Relaxed point defects in Ag2CdSiTe2Se2 (C2)

Each is one defect in a periodic cell, named by the atoms that it adds and removes. Nearby atoms may have rearranged, and its site needn't be the most stable one. Unless it was free, the lattice is the bulk crystal's, which may come from another functional.

One Se vacancy (Ag12Cd6Se11Si6Te12, charge +2), loosely relaxed in r2SCAN+rVV10:
47
Lattice="-4.2161 9.0667 -5.4836 4.2161 9.0667 5.4836 5.1084 0 -10.8671" pbc="T T T"
Ag 2.559 5.749 -12.486
Te 0.575 7.719 -11.865
Ag 2.872 12.463 -11.915
Cd 5.081 9.245 -10.848
Cd 5.116 15.215 -10.779
Te 2.811 4.725 -9.955
Te 2.88 10.738 -9.888
Ag 0.919 8.765 -9.364
Se 5.629 7.4 -8.923
Se -1.09 10.418 -8.859
Se 5.67 13.429 -8.888
Si 3.796 6.264 -8.189
Si 3.826 12.307 -8.123
Se 2.07 13.62 -7.484
Se 2.021 7.465 -7.408
Ag 0.006 12.045 -7.188
Ag 6.534 8.848 -7.018
Ag -0.205 6.09 -6.924
Te 4.63 4.555 -6.492
Te 4.745 10.814 -6.315
Te -2.154 7.894 -6.197
Cd 2.561 9.248 -5.427
Cd 2.52 3.121 -5.279
Cd 2.604 15.175 -5.314
Te 0.404 4.823 -4.563
Te 7.038 7.701 -4.561
Te 0.476 11.028 -4.627
Ag 5.088 5.675 -4.052
Ag -0.949 8.882 -3.998
Ag 5.127 11.815 -3.838
Se 3.179 7.478 -3.461
Se 3.228 13.534 -3.301
Si 1.266 0.23 -2.664
Si 1.355 6.311 -2.738
Si 1.365 12.366 -2.672
Si 7.573 8.91 -2.5
Se -0.382 13.748 -2.148
Se -0.508 7.434 -1.966
Se 6.123 10.46 -1.886
Ag 3.937 8.939 -1.471
Te 2.2 4.739 -0.961
Te 2.131 10.879 -0.777
Cd -0.315 3.626 -0.68
Te 4.695 7.807 0.928
Ag 2.656 5.977 1.395
Ag 2.796 11.98 1.723
Se 3.597 10.368 3.578

One Se vacancy (Ag12Cd6Se11Si6Te12, charge -2), loosely relaxed in r2SCAN+rVV10:
47
Lattice="-4.2161 9.0667 -5.4836 4.2161 9.0667 5.4836 5.1084 0 -10.8671" pbc="T T T"
Ag 2.677 11.782 -12.901
Ag 2.579 5.962 -12.353
Te 0.522 7.937 -12.033
Cd 4.968 9.14 -10.986
Cd 5.106 15.33 -10.794
Te 3.23 4.538 -10.081
Te 2.906 10.924 -10.107
Cd 5.228 2.279 -9.553
Ag 1.046 8.873 -9.486
Se 5.622 7.457 -8.907
Se -1.074 10.453 -8.847
Se 5.693 13.557 -8.817
Si 3.617 0.447 -8.401
Si 3.85 6.147 -8.234
Si 3.85 12.34 -8.197
Se 2.044 7.402 -7.527
Se 2.044 13.538 -7.441
Ag 6.762 8.891 -7.025
Ag -0.208 12.132 -6.973
Ag -0.247 6.121 -6.842
Te 4.751 4.522 -6.469
Te 4.792 10.832 -6.384
Te -2.083 8.041 -6.077
Cd 2.516 2.985 -5.494
Cd 2.712 9.12 -5.492
Cd 2.704 15.351 -5.49
Te 0.469 4.739 -4.587
Te 6.989 7.674 -4.563
Te 0.645 10.877 -4.603
Ag 5.111 5.638 -4.009
Ag -1.837 9.817 -3.867
Ag 5.243 12.04 -3.891
Se 3.145 7.381 -3.438
Se 3.203 13.653 -3.348
Si 1.275 6.259 -2.699
Si 1.38 12.408 -2.709
Si 1.255 0.277 -2.618
Se -0.571 7.598 -2.3
Se 5.883 10.382 -1.955
Se -0.426 13.63 -2.027
Ag 3.819 8.804 -1.378
Te 1.856 4.668 -0.865
Te 2.068 10.873 -0.784
Te 4.696 7.75 1.031
Ag 2.658 5.87 1.441
Ag 2.746 11.964 1.707
Se 3.736 10.552 3.66

One Se vacancy (Ag12Cd6Se11Si6Te12, charge +1, atomic moments summing to 0.6 μB), relaxed in r2SCAN+rVV10:
47
Lattice="-4.2161 9.0667 -5.4836 4.2161 9.0667 5.4836 5.1084 0 -10.8671" pbc="T T T"
Ag 2.499 5.788 -12.451
Te 0.565 7.764 -11.889
Ag 2.855 12.448 -11.902
Cd 5.041 9.226 -10.851
Cd 5.028 15.272 -10.774
Te 2.809 4.706 -9.942
Te 2.868 10.737 -9.86
Ag 0.909 8.731 -9.388
Se 5.618 7.422 -8.902
Se -1.099 10.433 -8.871
Se 5.666 13.454 -8.895
Si 3.773 0.259 -8.181
Si 3.8 6.252 -8.184
Si 3.844 12.314 -8.11
Se 2.075 13.607 -7.456
Se 2.029 7.471 -7.406
Ag -0.006 12.046 -7.183
Ag -0.198 6.081 -6.941
Ag 6.544 8.743 -6.894
Te 4.618 4.559 -6.463
Te 4.793 10.83 -6.298
Te -2.166 7.876 -6.22
Cd 2.458 3.035 -5.412
Cd 2.611 9.255 -5.428
Cd 2.667 15.242 -5.342
Te 0.411 4.796 -4.58
Te 0.494 11.008 -4.63
Te 7.041 7.714 -4.447
Ag 5.104 5.67 -4.026
Ag -0.972 8.873 -4.018
Ag 5.141 11.779 -3.761
Se 3.163 7.457 -3.464
Se 3.214 13.53 -3.326
Si 1.337 6.291 -2.75
Si 1.263 0.245 -2.671
Si 1.357 12.369 -2.673
Se -0.396 13.736 -2.138
Se -0.523 7.418 -1.982
Se 6.094 10.349 -1.87
Ag 3.914 8.886 -1.452
Te 2.169 4.732 -0.951
Te 2.095 10.851 -0.791
Cd -0.335 3.594 -0.674
Te 4.695 7.786 0.948
Ag 2.637 5.981 1.413
Ag 2.769 11.977 1.69
Se 3.569 10.361 3.549

One Se vacancy (Ag12Cd6Se11Si6Te12, charge -1, atomic moments summing to 0.6 μB), loosely relaxed in r2SCAN+rVV10:
47
Lattice="-4.2161 9.0667 -5.4836 4.2161 9.0667 5.4836 5.1084 0 -10.8671" pbc="T T T"
Ag 2.599 11.781 -12.891
Ag 2.612 5.941 -12.402
Te 0.541 7.859 -11.968
Cd 5.008 9.129 -10.962
Cd 5.106 15.258 -10.814
Te 3.204 4.574 -10.08
Te 2.913 10.896 -10.121
Cd 5.203 2.382 -9.677
Ag 1.056 8.889 -9.456
Se 5.637 7.476 -8.878
Se -1.072 10.443 -8.84
Se 5.68 13.517 -8.812
Si 3.766 0.343 -8.328
Si 3.858 6.173 -8.23
Si 3.828 12.318 -8.195
Se 2.028 7.383 -7.523
Se 2.021 13.54 -7.461
Ag 6.742 8.969 -7.01
Ag -0.191 12.128 -7.002
Ag -0.251 6.091 -6.852
Te 4.788 4.571 -6.459
Te 4.701 10.802 -6.351
Te -2.11 8 -6.089
Cd 2.571 3.021 -5.453
Cd 2.613 9.083 -5.455
Cd 2.642 15.309 -5.46
Te 0.479 4.729 -4.587
Te 7.065 7.723 -4.558
Te 0.531 10.88 -4.591
Ag 5.145 5.713 -4.006
Ag -1.924 9.755 -3.866
Ag 5.238 12.049 -3.907
Se 3.145 7.378 -3.4
Se 3.17 13.622 -3.352
Si 1.262 6.235 -2.684
Si 1.342 12.39 -2.7
Si 1.249 0.281 -2.613
Se -0.563 7.599 -2.284
Se -0.485 13.604 -2.061
Se 6.067 10.429 -1.996
Ag 3.944 8.907 -1.455
Te 1.869 4.646 -0.841
Te 2.089 10.863 -0.802
Te 4.679 7.811 0.994
Ag 2.673 5.927 1.414
Ag 2.744 11.96 1.691
Se 3.74 10.578 3.661

One Te vacancy (Ag12Cd6Se12Si6Te11, charge +2), loosely relaxed in r2SCAN+rVV10:
47
Lattice="-4.2161 9.0667 -5.4836 4.2161 9.0667 5.4836 5.1084 0 -10.8671" pbc="T T T"
Se 1.288 10.777 -14.263
Ag 2.486 5.811 -12.609
Ag 2.924 11.538 -12.451
Te 0.558 7.775 -11.875
Cd 5.074 15.231 -10.797
Te 2.819 4.822 -10.049
Te 2.89 10.755 -9.904
Ag 1.265 8.49 -9.304
Se 5.612 7.45 -8.99
Se 5.719 13.387 -8.974
Si 3.455 6.863 -8.83
Se -0.949 10.16 -8.816
Si 3.891 12.307 -8.155
Si 3.832 0.301 -8.142
Se 2.036 13.38 -7.339
Se 2.087 7.318 -7.129
Ag 6.627 8.93 -7.109
Ag -0.302 6.043 -7.028
Ag -0.163 11.868 -7.047
Te 4.821 10.852 -6.301
Te -2.117 7.861 -6.119
Cd 2.535 15.309 -5.474
Cd 2.625 9.399 -5.361
Cd 2.131 2.647 -5.105
Te 0.437 4.808 -4.652
Te 7.174 7.896 -4.554
Te 0.387 10.866 -4.54
Ag 5.082 11.979 -3.828
Ag -1.699 9.236 -3.693
Se 3.131 7.385 -3.58
Se 3.064 13.595 -3.428
Ag 5.471 6.387 -3.081
Si 1.297 6.28 -2.753
Si 1.259 12.388 -2.717
Si 1.291 0.119 -2.613
Se -0.556 7.451 -2.097
Se 6.184 10.524 -1.986
Se -0.59 13.545 -1.99
Ag 4.155 8.8 -1.662
Te 2.214 10.789 -0.987
Te 2.164 4.745 -0.944
Cd -0.068 3.269 -0.114
Cd -0.004 9.291 -0.138
Te 4.584 7.823 0.935
Ag 2.836 11.859 1.447
Ag 2.732 5.842 1.48
Se 3.7 10.473 3.463

One Te vacancy (Ag12Cd6Se12Si6Te11, charge -2), relaxed in r2SCAN+rVV10:
47
Lattice="-4.2161 9.0667 -5.4836 4.2161 9.0667 5.4836 5.1084 0 -10.8671" pbc="T T T"
Se 1.321 10.772 -14.022
Ag 2.476 6.022 -12.641
Te 0.442 7.776 -11.85
Ag 1.872 12.452 -11.788
Cd 5.014 3.156 -10.809
Cd 4.964 15.083 -10.832
Te 2.804 4.847 -10.157
Te 3.072 10.704 -9.984
Ag 0.725 9.21 -9.52
Se -1.36 10.619 -8.937
Se 5.742 13.354 -8.869
Se 5.518 7.27 -8.786
Si 3.715 0.308 -8.125
Si 3.535 6.199 -8.096
Si 3.906 12.179 -8.091
Se 1.775 7.667 -7.68
Se 2.106 13.386 -7.351
Ag 6.645 8.792 -6.996
Ag -0.142 11.881 -7.003
Ag -0.15 6.007 -6.832
Te -2.223 7.754 -6.221
Te 4.724 10.684 -6.228
Cd 3.694 4.677 -5.985
Cd 2.536 9 -5.45
Cd 2.575 15.189 -5.334
Te 0.9 4.594 -4.725
Te 7.084 7.723 -4.465
Te 0.452 10.752 -4.548
Ag 5.644 5.236 -4.229
Ag -1.807 9.229 -3.915
Ag 5.245 11.932 -3.816
Se 3.311 7.254 -3.5
Se 3.069 13.479 -3.266
Si 1.362 6.196 -2.834
Si 1.261 0.207 -2.658
Si 1.228 12.249 -2.645
Se -0.455 7.481 -2.234
Se -0.698 13.337 -1.969
Se 6.251 10.612 -1.809
Ag 4.223 8.904 -1.664
Te 2.11 4.753 -0.859
Te 2.155 10.68 -0.865
Cd 0.042 8.959 0.02
Te 4.595 7.768 0.938
Ag 2.975 11.979 1.436
Ag 2.666 5.864 1.625
Se 3.6 10.452 3.5

One Te vacancy (Ag12Cd6Se12Si6Te11, charge +1, atomic moments summing to 0.6 μB), loosely relaxed in r2SCAN+rVV10:
47
Lattice="-4.2161 9.0667 -5.4836 4.2161 9.0667 5.4836 5.1084 0 -10.8671" pbc="T T T"
Se 1.3 10.734 -14.264
Ag 2.502 5.748 -12.485
Ag 2.94 11.513 -12.456
Te 0.547 7.759 -11.866
Cd 5.059 15.228 -10.8
Te 2.907 4.772 -9.966
Te 2.918 10.751 -9.897
Ag 1.162 8.548 -9.259
Si 3.432 7.09 -9.098
Se 5.711 7.443 -8.941
Se 5.715 13.427 -8.939
Se -1.007 10.212 -8.822
Si 3.888 12.317 -8.158
Si 3.834 0.27 -8.133
Se 2.029 13.398 -7.352
Se 2.166 7.238 -7.173
Ag -0.25 6.098 -7.065
Ag 6.631 8.973 -7.093
Ag -0.147 11.866 -7.036
Te 4.768 10.844 -6.3
Te -2.127 7.857 -6.133
Cd 2.554 9.309 -5.516
Cd 2.551 15.299 -5.468
Cd 2.063 2.663 -5.136
Te 0.4 4.835 -4.65
Te 7.16 7.897 -4.561
Te 0.398 10.843 -4.538
Ag 5.107 11.995 -3.852
Ag -1.683 9.205 -3.688
Se 3.105 7.418 -3.568
Se 3.078 13.593 -3.417
Ag 5.434 6.39 -3.101
Si 1.291 6.284 -2.743
Si 1.279 12.374 -2.722
Si 1.266 0.13 -2.613
Se -0.558 7.442 -2.062
Se 6.178 10.506 -2
Se -0.574 13.524 -1.993
Ag 4.156 8.787 -1.631
Te 2.186 4.746 -0.953
Te 2.218 10.787 -0.981
Cd -0.055 3.285 -0.102
Cd 0.067 9.23 -0.042
Te 4.593 7.793 0.949
Ag 2.701 5.827 1.5
Ag 2.8 11.884 1.456
Se 3.694 10.495 3.467

One Te vacancy (Ag12Cd6Se12Si6Te11, charge -1, atomic moments summing to 0.6 μB), relaxed in r2SCAN+rVV10:
47
Lattice="-4.2161 9.0667 -5.4836 4.2161 9.0667 5.4836 5.1084 0 -10.8671" pbc="T T T"
Se 1.327 10.742 -14.015
Ag 2.485 6.019 -12.635
Ag 1.778 12.471 -11.883
Te 0.448 7.763 -11.807
Cd 5.094 8.989 -10.876
Cd 5.034 3.122 -10.816
Cd 5 15.088 -10.844
Te 2.834 4.821 -10.126
Te 2.988 10.768 -9.996
Ag 0.765 9.143 -9.435
Se -1.324 10.578 -8.954
Se 5.732 13.359 -8.862
Se 5.559 7.295 -8.787
Si 3.723 0.284 -8.083
Si 3.619 6.2 -8.142
Si 3.889 12.205 -8.086
Se 1.861 7.604 -7.604
Se 2.063 13.423 -7.427
Ag 6.658 8.838 -7.003
Ag -0.158 11.882 -7.033
Ag -0.171 6 -6.833
Te -2.207 7.765 -6.216
Te 4.712 10.71 -6.224
Cd 3.531 4.561 -5.986
Cd 2.572 9.014 -5.385
Cd 2.533 15.184 -5.359
Te 0.879 4.605 -4.703
Te 0.455 10.748 -4.574
Te 7.122 7.766 -4.488
Ag 5.615 5.311 -4.313
Ag -1.781 9.219 -3.898
Ag 5.226 11.931 -3.779
Se 3.348 7.246 -3.479
Se 3.047 13.491 -3.277
Si 1.395 6.192 -2.803
Si 1.273 0.194 -2.667
Si 1.212 12.241 -2.664
Se -0.454 7.453 -2.249
Se -0.709 13.33 -1.96
Se 6.285 10.631 -1.779
Ag 4.24 8.947 -1.66
Te 2.132 10.68 -0.872
Te 2.108 4.733 -0.837
Te 4.581 7.783 0.926
Ag 2.966 11.973 1.432
Ag 2.698 5.866 1.635
Se 3.624 10.457 3.49

One Ag vacancy (Ag11Cd6Se12Si6Te12, charge -1), relaxed in r2SCAN+rVV10:
47
Lattice="-4.2161 9.0667 -5.4836 4.2161 9.0667 5.4836 5.1084 0 -10.8671" pbc="T T T"
Se 1.542 10.331 -14.378
Ag 2.577 6.026 -12.476
Ag 2.453 11.914 -12.539
Te 0.47 7.775 -11.81
Cd 5.138 3.059 -10.802
Te 2.99 4.791 -10.042
Te 2.98 10.818 -10.042
Ag 1.029 8.922 -9.365
Se 5.64 7.489 -8.873
Se -1.089 10.494 -8.889
Se 5.654 13.54 -8.812
Si 3.857 0.246 -8.182
Si 3.822 6.284 -8.164
Si 3.835 12.308 -8.168
Se 1.972 13.448 -7.454
Se 1.965 7.422 -7.446
Ag -0.353 6.033 -6.921
Ag 6.65 8.945 -6.935
Ag -0.059 11.81 -6.849
Te 4.74 4.758 -6.354
Te 4.629 10.779 -6.302
Te -2.025 8.063 -6.155
Cd 2.548 15.206 -5.454
Cd 2.594 3.127 -5.448
Cd 2.425 9.195 -5.403
Te 0.459 4.763 -4.588
Te 7.191 7.76 -4.512
Te 0.25 10.698 -4.386
Ag 5.227 5.87 -3.88
Ag 5.232 11.998 -3.904
Se 3.129 7.432 -3.414
Se 3.098 13.525 -3.386
Si 1.307 0.214 -2.693
Si 1.268 6.275 -2.702
Si 1.259 12.313 -2.731
Se -0.539 7.578 -2.299
Se 6.226 10.492 -2.002
Se -0.525 13.552 -1.982
Ag 4.094 8.941 -1.517
Te 2.158 4.72 -0.888
Te 2.143 10.828 -0.86
Cd -0.032 9.112 -0.139
Cd 0.123 15.312 -0.009
Te 4.633 7.782 0.94
Ag 2.645 5.896 1.557
Ag 2.674 12.01 1.559
Se 3.667 10.487 3.425

One Cd vacancy (Ag12Cd5Se12Si6Te12, charge -2), relaxed in r2SCAN+rVV10:
47
Lattice="-4.2161 9.0667 -5.4836 4.2161 9.0667 5.4836 5.1084 0 -10.8671" pbc="T T T"
Se 1.314 10.575 -14.451
Ag 2.395 11.894 -12.51
Ag 2.515 5.843 -12.313
Te 0.501 7.726 -11.79
Te 3.287 4.663 -9.992
Te 2.98 10.834 -10.017
Ag 1.009 8.941 -9.382
Se -1.119 10.461 -8.9
Se 5.664 7.513 -8.767
Se 5.69 13.51 -8.822
Si 3.801 6.273 -8.184
Si 3.894 0.236 -8.137
Si 3.854 12.314 -8.143
Se 1.988 13.463 -7.451
Se 1.996 7.496 -7.446
Ag -0.123 5.911 -7.017
Ag 6.814 9.029 -6.963
Ag -0.285 12.089 -6.983
Te -2.069 7.793 -6.369
Te 4.701 4.789 -6.301
Te 4.728 10.829 -6.284
Cd 2.555 3.135 -5.436
Cd 2.553 9.225 -5.433
Cd 2.554 15.19 -5.432
Te 0.411 4.793 -4.574
Te 0.378 10.829 -4.581
Te 7.181 7.789 -4.493
Ag 5.224 5.909 -3.856
Ag -1.707 9.029 -3.894
Ag 5.404 12.092 -3.885
Se 3.111 7.495 -3.42
Se 3.124 13.459 -3.42
Si 1.218 0.236 -2.728
Si 1.308 6.27 -2.683
Si 1.257 12.314 -2.725
Se -0.555 7.509 -2.097
Se 6.227 10.459 -1.97
Se -0.575 13.515 -2.05
Ag 4.101 8.938 -1.483
Te 1.83 4.66 -0.879
Te 2.13 10.832 -0.851
Cd 0 9.125 0
Cd 0.004 15.227 0
Te 4.605 7.728 0.927
Ag 2.584 5.845 1.441
Ag 2.728 11.892 1.635
Se 3.794 10.573 3.582

One Cd vacancy (Ag12Cd5Se12Si6Te12, charge -1, atomic moments summing to 0.7 μB), relaxed in r2SCAN+rVV10:
47
Lattice="-4.2161 9.0667 -5.4836 4.2161 9.0667 5.4836 5.1084 0 -10.8671" pbc="T T T"
Se 1.314 10.579 -14.442
Ag 2.409 11.9 -12.511
Ag 2.497 5.853 -12.307
Te 0.498 7.745 -11.757
Te 3.305 4.661 -9.998
Te 2.979 10.833 -10.018
Ag 1.001 8.975 -9.349
Se -1.133 10.469 -8.882
Se 5.678 7.504 -8.776
Se 5.68 13.511 -8.808
Si 3.897 0.216 -8.15
Si 3.817 6.272 -8.178
Si 3.842 12.308 -8.136
Se 1.997 7.477 -7.458
Se 1.974 13.463 -7.447
Ag -0.128 5.911 -7.015
Ag 6.816 9.053 -6.99
Ag -0.299 12.091 -6.97
Te 4.708 4.781 -6.306
Te -2.07 7.794 -6.341
Te 4.719 10.816 -6.278
Cd 2.556 3.136 -5.437
Cd 2.555 9.195 -5.435
Cd 2.554 15.182 -5.433
Te 0.404 4.78 -4.569
Te 0.39 10.814 -4.587
Te 7.182 7.79 -4.521
Ag 5.232 5.912 -3.855
Ag -1.707 9.054 -3.869
Ag 5.416 12.091 -3.896
Se 3.112 7.479 -3.41
Se 3.138 13.46 -3.423
Si 1.214 0.218 -2.715
Si 1.294 6.269 -2.693
Si 1.27 12.307 -2.734
Se -0.567 7.498 -2.09
Se -0.567 13.513 -2.064
Se 6.242 10.464 -1.986
Ag 4.109 8.969 -1.513
Te 1.804 4.657 -0.871
Te 2.131 10.831 -0.851
Cd 0 9.132 -0.001
Cd 0.002 15.211 -0.001
Te 4.61 7.743 0.897
Ag 2.604 5.854 1.438
Ag 2.706 11.898 1.639
Se 3.795 10.579 3.574

One Si vacancy (Ag12Cd6Se12Si5Te12, charge -4), loosely relaxed in r2SCAN+rVV10:
47
Lattice="-4.2161 9.0667 -5.4836 4.2161 9.0667 5.4836 5.1084 0 -10.8671" pbc="T T T"
Se 1.441 10.418 -14.23
Ag 2.505 11.933 -12.521
Ag 2.19 5.987 -12.233
Te 0.404 7.969 -11.914
Cd 4.895 9.163 -10.921
Cd 4.915 15.332 -10.856
Te 3.054 4.673 -9.998
Te 2.841 10.846 -9.957
Ag 0.982 8.707 -9.431
Se 5.602 7.47 -8.886
Se -1.114 10.475 -8.921
Se 5.653 13.551 -8.839
Si 3.833 6.196 -8.152
Si 3.833 12.34 -8.152
Se 2.014 13.553 -7.465
Se 2.063 7.469 -7.418
Ag -0.113 5.97 -6.991
Ag -0.088 11.962 -7.04
Ag 6.685 8.705 -6.872
Te 4.615 4.669 -6.311
Te -2.092 7.802 -6.341
Te 4.825 10.844 -6.347
Cd 2.341 2.976 -5.649
Cd 2.77 9.161 -5.382
Cd 2.753 15.331 -5.445
Te 0.555 10.782 -4.611
Te 0.405 4.783 -4.549
Te 7.26 7.968 -4.387
Ag 5.476 5.983 -4.077
Ag -1.558 9.095 -3.905
Ag 5.171 11.935 -3.786
Se 3.173 7.418 -3.359
Se 3.085 13.53 -3.396
Si 1.279 0.233 -2.717
Si 1.279 6.302 -2.718
Si 1.28 12.313 -2.718
Se -0.615 7.42 -2.078
Se 6.223 10.418 -2.072
Se -0.524 13.533 -2.041
Ag 4.115 9.092 -1.531
Te 2.155 4.782 -0.888
Te 2.003 10.781 -0.825
Cd 0.217 2.976 0.213
Te 4.653 7.803 0.905
Ag 2.67 5.972 1.554
Ag 2.649 11.961 1.602
Se 3.671 10.475 3.485

One Si vacancy (Ag12Cd6Se12Si5Te12, charge -3, atomic moments summing to 0.7 μB), relaxed in r2SCAN+rVV10:
47
Lattice="-4.2161 9.0667 -5.4836 4.2161 9.0667 5.4836 5.1084 0 -10.8671" pbc="T T T"
Se 1.377 10.428 -14.221
Ag 2.515 11.923 -12.521
Ag 2.217 5.999 -12.26
Te 0.366 7.952 -11.937
Cd 4.931 9.148 -10.929
Cd 4.969 15.327 -10.872
Te 3.005 4.694 -9.986
Te 2.859 10.829 -9.97
Ag 0.98 8.704 -9.453
Se 5.618 7.469 -8.88
Se -1.098 10.455 -8.907
Se 5.654 13.552 -8.833
Si 3.833 6.22 -8.152
Si 3.834 12.325 -8.152
Se 2.014 13.553 -7.473
Se 2.048 7.468 -7.424
Ag -0.122 5.964 -6.966
Ag -0.083 11.977 -7.044
Ag 6.686 8.703 -6.849
Te 4.664 4.693 -6.32
Te -2.077 7.825 -6.325
Te 4.806 10.828 -6.333
Cd 2.415 2.96 -5.609
Cd 2.734 9.148 -5.376
Cd 2.7 15.326 -5.431
Te 0.437 4.748 -4.557
Te 0.535 10.792 -4.608
Te 7.302 7.952 -4.365
Ag 5.45 5.999 -4.048
Ag -1.597 9.155 -3.88
Ag 5.156 11.923 -3.786
Se 3.091 13.536 -3.39
Se 3.17 7.422 -3.338
Si 1.278 0.222 -2.718
Si 1.279 6.279 -2.719
Si 1.28 12.317 -2.718
Se -0.612 7.423 -2.101
Se 6.285 10.426 -2.082
Se -0.53 13.537 -2.046
Ag 4.154 9.146 -1.554
Te 2.122 4.749 -0.881
Te 2.026 10.789 -0.828
Cd 0.144 2.961 0.171
Te 4.637 7.82 0.891
Ag 2.678 5.963 1.53
Ag 2.643 11.976 1.606
Se 3.655 10.455 3.471

One interstitial Se atom (Ag12Cd6Se13Si6Te12, charge -2), relaxed in r2SCAN+rVV10:
49
Lattice="-4.2161 9.0667 -5.4836 4.2161 9.0667 5.4836 5.1084 0 -10.8671" pbc="T T T"
Se 1.325 10.659 -14.477
Ag 2.214 6.023 -12.368
Ag 2.534 11.432 -12.298
Te 0.59 8.17 -11.841
Cd 4.55 14.821 -10.84
Te 3.131 4.802 -10.048
Te 3.126 10.583 -9.764
Ag 0.481 10.193 -9.628
Se 5.927 7.407 -8.808
Se 5.718 13.47 -8.813
Si 3.816 0.234 -8.356
Se -0.49 8.043 -8.372
Si -2.643 9.015 -8.253
Si 4.122 6.194 -8.124
Si 3.948 12.261 -8.028
Se 2.29 7.214 -7.463
Ag 0.126 12.07 -7.267
Se 2.284 13.59 -7.248
Ag 6.754 8.874 -6.8
Ag -0.979 6.113 -6.588
Te 5.057 4.639 -6.316
Te 4.816 10.796 -6.17
Te -2.958 7.811 -5.922
Cd 2.697 3.221 -5.784
Cd 2.7 8.997 -5.582
Cd 2.885 15.53 -5.078
Te 0.523 4.852 -4.781
Te 0.502 10.681 -4.807
Te 6.817 7.65 -4.377
Ag -1.542 9.09 -3.89
Ag 5.208 12.246 -3.863
Ag 4.976 5.469 -3.674
Se 3.148 7.395 -3.408
Se 2.424 2.082 -3.349
Se 3.008 13.496 -3.202
Si 1.275 6.233 -2.792
Si 1.264 12.098 -2.819
Se -0.659 13.179 -2.153
Se -0.59 7.395 -2.113
Se 6.201 10.508 -2.142
Ag 4.087 9.004 -1.577
Te 2.135 4.752 -0.938
Te 2.083 10.747 -0.838
Cd -0.085 3.051 -0.383
Cd 0.103 8.92 -0.022
Te 4.633 7.744 0.801
Ag 2.836 5.784 1.515
Ag 2.864 12.064 1.534
Se 3.626 10.321 3.265

One interstitial Se atom (Ag12Cd6Se13Si6Te12, charge -1, atomic moments summing to 0.7 μB), relaxed in r2SCAN+rVV10:
49
Lattice="-4.2161 9.0667 -5.4836 4.2161 9.0667 5.4836 5.1084 0 -10.8671" pbc="T T T"
Se 1.365 10.576 -14.448
Ag 2.27 6.03 -12.315
Ag 2.506 11.547 -12.326
Te 0.561 8.1 -11.772
Cd 4.732 14.8 -10.809
Te 3.121 4.749 -10.025
Te 3.145 10.653 -9.817
Ag 0.524 10.156 -9.663
Se 5.872 7.392 -8.791
Se 5.759 13.453 -8.735
Se -0.626 8.111 -8.383
Si 3.832 0.201 -8.297
Si -2.756 9.131 -8.297
Si 4.053 6.188 -8.125
Si 3.952 12.259 -8.013
Se 2.214 7.273 -7.544
Ag 0.124 12.04 -7.26
Se 2.26 13.574 -7.265
Ag 6.735 8.845 -6.806
Ag -0.729 6.189 -6.689
Te 4.942 4.635 -6.312
Te 4.792 10.75 -6.18
Te -2.781 7.809 -5.955
Cd 2.54 3.278 -5.872
Cd 2.633 9.001 -5.6
Cd 2.756 15.472 -5.145
Te 0.491 10.724 -4.775
Te 0.422 4.835 -4.708
Te 6.97 7.606 -4.402
Ag 5.209 12.175 -3.873
Ag -1.492 9.082 -3.833
Ag 5.052 5.541 -3.71
Se 3.136 7.381 -3.463
Se 2.48 2.103 -3.442
Se 3.045 13.504 -3.241
Si 1.281 6.241 -2.77
Si 1.277 12.14 -2.802
Se -0.566 7.405 -2.06
Se 6.18 10.438 -2.143
Se -0.631 13.238 -2.128
Ag 4.047 8.949 -1.609
Te 2.168 4.734 -0.948
Te 2.11 10.756 -0.854
Cd -0.023 3.06 -0.293
Cd 0.12 8.956 0.013
Te 4.558 7.765 0.813
Ag 2.772 5.775 1.517
Ag 2.815 11.977 1.564
Se 3.643 10.324 3.342

One interstitial Ag atom (Ag13Cd6Se12Si6Te12, charge +1), relaxed in r2SCAN+rVV10:
49
Lattice="-4.2161 9.0667 -5.4836 4.2161 9.0667 5.4836 5.1084 0 -10.8671" pbc="T T T"
Se 1.414 10.478 -14.403
Ag 2.391 5.893 -12.456
Ag 2.251 11.831 -12.391
Te 0.514 7.817 -11.789
Cd 5.143 9.168 -10.812
Cd 5.106 15.281 -10.788
Te 2.955 4.798 -10.001
Te 2.981 10.795 -9.978
Ag 1.01 8.949 -9.331
Se -1.094 10.543 -8.933
Se 5.673 13.487 -8.866
Se 5.701 7.426 -8.832
Si 3.832 0.23 -8.152
Si 3.832 6.285 -8.154
Si 3.83 12.329 -8.153
Se 1.961 7.42 -7.47
Se 1.989 13.489 -7.439
Ag -0.246 5.905 -7.066
Ag 6.654 8.952 -6.965
Ag -0.141 11.955 -6.995
Te 4.712 4.799 -6.307
Te -2.03 7.981 -6.271
Te 4.681 10.799 -6.326
Cd 2.519 9.168 -5.498
Cd 2.556 15.283 -5.518
Cd 2.538 3.24 -5.425
Te 0.355 4.82 -4.578
Te 0.37 10.771 -4.577
Te 7.149 7.814 -4.512
Ag 5.413 11.834 -3.913
Ag 5.265 5.893 -3.849
Ag -1.533 8.992 -3.655
Se 3.095 7.409 -3.514
Se 3.147 13.352 -3.514
Si 1.278 0.36 -2.719
Si 1.277 6.276 -2.719
Si 1.278 12.208 -2.72
Ag 1.275 15.198 -2.716
Se -0.543 7.406 -1.924
Se 6.249 10.478 -1.903
Se -0.593 13.349 -1.925
Ag 4.089 8.99 -1.779
Te 2.202 4.823 -0.858
Te 2.183 10.772 -0.862
Cd 0.021 3.24 -0.015
Te 4.583 7.981 0.836
Ag 2.793 5.907 1.636
Ag 2.693 11.953 1.557
Se 3.65 10.543 3.494
